Relaxed structures: Ru(0001) on CaWO4(001) (scheelite structure)

The metal film is strained to fit the substrate, and the learned potential PET-MAD placed it. DFT then relaxed the substrate's upper half and the film's two nearest planes, with the rest of the film rigid.

The substrate's slab alone (12 Ca, 48 O and 12 W atoms), relaxed in r2SCAN+rVV10:
72
Lattice="5.2165 5.2165 0 -5.2165 10.4331 0 0 0 29.8342" pbc="T T F"
O 1.153 4.341 5.501
O -1.148 6.101 5.5
O 4.069 6.101 5.5
O -4.063 9.557 5.501
O 1.153 9.557 5.501
O -1.148 11.318 5.5
W 0.002 0.004 6.503
Ca 2.61 2.612 6.505
W 0.002 5.221 6.503
Ca -2.606 7.829 6.505
Ca 2.61 7.829 6.505
W 0.002 10.437 6.503
O 0.915 1.295 7.402
O -0.913 3.931 7.402
O 0.915 6.512 7.402
O -0.913 9.147 7.402
O 0.915 11.728 7.402
O -0.913 14.364 7.402
O 1.745 3.975 8.285
O -1.743 6.466 8.287
O 3.473 6.466 8.287
O -3.472 9.191 8.285
O 1.745 9.191 8.285
O -1.743 11.683 8.287
Ca 0.001 2.611 9.237
W -2.607 5.219 9.245
W 2.61 5.219 9.245
Ca 0.001 7.827 9.237
W -2.607 10.436 9.245
Ca 0.001 13.044 9.237
O -1.349 4.403 10.221
O 3.867 4.403 10.221
O 1.349 6.03 10.221
O -1.349 9.62 10.221
O -3.867 11.247 10.221
O 1.349 11.247 10.221
O 1.375 3.428 11.101
O -1.374 7.005 11.102
O 3.843 7.005 11.102
O -3.841 8.645 11.101
O 1.375 8.645 11.101
O -1.374 12.222 11.102
Ca 0.001 0.001 12.074
W 2.609 2.609 12.097
Ca 0.001 5.217 12.074
W -2.607 7.825 12.097
W 2.609 7.825 12.097
Ca 0.001 10.434 12.074
O -1.725 3.858 13.04
O 3.492 3.858 13.04
O 1.727 6.576 13.041
O -1.725 9.075 13.04
O -3.49 11.793 13.041
O 1.727 11.793 13.041
O 0.93 3.892 13.908
O -0.927 6.543 13.908
O 4.29 6.543 13.908
O -4.287 9.108 13.908
O 0.93 9.108 13.908
O -0.927 11.759 13.908
W 0.003 2.608 14.806
Ca -2.606 5.217 14.812
Ca 2.61 5.217 14.812
W 0.003 7.825 14.806
Ca -2.606 10.433 14.812
W 0.003 13.041 14.806
O 1.143 1.72 15.811
O -1.137 3.496 15.812
O 1.143 6.937 15.811
O -1.137 8.713 15.812
O 1.143 12.154 15.811
O -1.137 13.929 15.812

The strained film alone (52 Ru atoms), relaxed in r2SCAN+rVV10:
52
Lattice="5.2165 5.2165 0 -5.2165 10.4331 0 0 0 29.8342" pbc="T T F"
Ru -0.021 1.865 18.096
Ru -1.626 3.871 18.096
Ru 1.183 4.273 18.096
Ru 3.992 4.674 18.096
Ru -0.422 6.279 18.096
Ru 2.386 6.68 18.096
Ru -2.027 8.285 18.096
Ru 0.781 8.687 18.096
Ru -3.632 10.292 18.096
Ru -0.824 10.693 18.096
Ru 1.985 11.094 18.096
Ru -2.429 12.699 18.096
Ru 0.38 13.101 18.096
Ru -0.125 3.386 20.149
Ru 2.683 3.787 20.149
Ru -1.73 5.393 20.149
Ru 1.078 5.794 20.149
Ru 3.887 6.195 20.149
Ru -3.336 7.399 20.149
Ru -0.527 7.8 20.149
Ru 2.282 8.201 20.149
Ru -2.132 9.807 20.149
Ru 0.677 10.208 20.149
Ru -3.737 11.813 20.149
Ru -0.928 12.214 20.149
Ru 0.276 14.622 20.149
Ru -0.006 1.857 22.279
Ru -1.611 3.864 22.279
Ru 1.198 4.265 22.279
Ru 4.006 4.666 22.279
Ru -0.407 6.271 22.279
Ru 2.401 6.673 22.279
Ru -2.013 8.278 22.279
Ru 0.796 8.679 22.279
Ru -3.618 10.284 22.279
Ru -0.809 10.685 22.279
Ru 2 11.087 22.279
Ru -2.414 12.692 22.279
Ru 0.395 13.093 22.279
Ru -0.14 3.329 24.407
Ru 2.669 3.73 24.407
Ru -1.745 5.335 24.407
Ru 1.064 5.736 24.407
Ru 3.873 6.138 24.407
Ru -3.35 7.341 24.407
Ru -0.541 7.743 24.407
Ru 2.268 8.144 24.407
Ru -2.146 9.749 24.407
Ru 0.662 10.15 24.407
Ru -3.752 11.755 24.407
Ru -0.943 12.157 24.407
Ru 0.261 14.564 24.407
